Relaxed structures from a DFT study of these cases:
- solid Au(CNtBu)(CF3) (CF3 has SMILES F[C-](F)F); molecular crystal, 8 formula units per primitive cell, an ordered model of a disordered crystal
- gaseous Au(CNtBu)(CF3) (CF3 has SMILES F[C-](F)F); 8 formula units per primitive cell, an ordered model of a disordered crystal

They can include metastable forms, forms that only their symmetry keeps from distorting, and reference structures, such as a clean host or a free molecule. Many lattices were held, and may come from another functional.

The crystal (AuC6H9NF3), relaxed in rev-vdW-DF2 with the lattice free:
{"group": "P2_1/c", "cell": {"a": 11.114, "b": 16.755, "c": 10.236, "beta": 109.8}, "sites": [["Au", "4e", 0.0838, 0.7069, 0.8297], ["Au", "4e", 0.1888, 0.631, 0.1277], ["C", "4e", 0.004, 0.6264, 0.0984], ["C", "4e", 0.0346, 0.1201, 0.7871], ["C", "4e", 0.1971, 0.7087, 0.441], ["C", "4e", 0.2323, 0.1421, 0.2707], ["C", "4e", 0.2358, 0.1341, 0.4215], ["C", "4e", 0.2961, 0.2077, 0.5086], ["C", "4e", 0.2975, 0.5199, 0.5107], ["C", "4e", 0.3028, 0.0572, 0.4899], ["C", "4e", 0.3386, 0.5972, 0.7343], ["C", "4e", 0.3477, 0.5981, 0.5883], ["C", "4e", 0.3822, 0.6386, 0.1682], ["C", "4e", 0.4844, 0.6173, 0.5937], ["F", "4e", 0.0103, 0.5423, 0.7452], ["F", "4e", 0.0584, 0.1262, 0.9293], ["F", "4e", 0.1561, 0.1187, 0.7752], ["F", "4e", 0.4192, 0.6508, 0.0526], ["F", "4e", 0.4419, 0.7007, 0.2579], ["F", "4e", 0.4519, 0.571, 0.2314], ["H", "4e", 0.1787, 0.1959, 0.2222], ["H", "4e", 0.186, 0.0898, 0.2091], ["H", "4e", 0.1981, 0.5092, 0.5047], ["H", "4e", 0.24, 0.5848, 0.7298], ["H", "4e", 0.2458, 0.2374, 0.9615], ["H", "4e", 0.2549, 0.0044, 0.4312], ["H", "4e", 0.2933, 0.2019, 0.6146], ["H", "4e", 0.3004, 0.5221, 0.4043], ["H", "4e", 0.3021, 0.0524, 0.5969], ["H", "4e", 0.3307, 0.1468, 0.2698], ["H", "4e", 0.3573, 0.0298, 0.0669], ["H", "4e", 0.3692, 0.6547, 0.7869], ["H", "4e", 0.3965, 0.2121, 0.5143], ["H", "4e", 0.4016, 0.5498, 0.7948], ["H", "4e", 0.4026, 0.0585, 0.4925], ["H", "4e", 0.4516, 0.0698, 0.848], ["H", "4e", 0.4838, 0.1746, 0.8533], ["H", "4e", 0.4901, 0.6204, 0.4888], ["N", "4e", 0.1044, 0.129, 0.4159], ["N", "4e", 0.2653, 0.6608, 0.5104]]}

A free molecule (1 Au, 6 C, 3 F, 9 H and 1 N atoms), relaxed in rev-vdW-DF2:
20
pbc="F F F"
H -1.045 1.246 -2.169
H 0.166 2.556 -2.258
H -0.895 2.42 -0.829
H 2.209 -0.541 -1.474
H 2.011 0.795 -2.642
H 0.781 -0.495 -2.548
H 1.143 2.355 0.704
H 2.227 2.489 -0.709
H 2.423 1.134 0.438
F -2.85 -4.424 2.503
F -3.61 -2.727 3.673
F -1.694 -3.659 4.207
C -0.528 -0.7 0.673
N 0.03 0.04 -0.039
Au -1.468 -1.947 1.87
C -2.451 -3.249 3.121
C -0.336 1.849 -1.583
C 1.477 0.119 -1.96
C 1.689 1.783 -0.061
C 0.72 0.955 -0.917

A free molecule (1 Au, 6 C, 3 F, 9 H and 1 N atoms), relaxed in rev-vdW-DF2:
20
pbc="F F F"
H -2.629 0.501 -0.431
H -2.409 2.072 -1.25
H -1.904 1.876 0.452
H 0.337 -0.112 -2.687
H -1.077 0.891 -3.115
H -1.311 -0.668 -2.277
H 0.449 2.67 -0.134
H -0.031 2.875 -1.842
H 1.372 1.851 -1.428
F 1.013 -3.784 4.315
F 2.909 -2.676 4.282
F 2.589 -4.347 2.893
C 0.422 -0.7 0.744
N -0.024 0.04 -0.043
Au 1.172 -1.946 2.069
C 1.957 -3.248 3.453
C -1.968 1.374 -0.524
C -0.659 0.213 -2.357
C 0.368 2.163 -1.106
C -0.575 0.955 -1.015
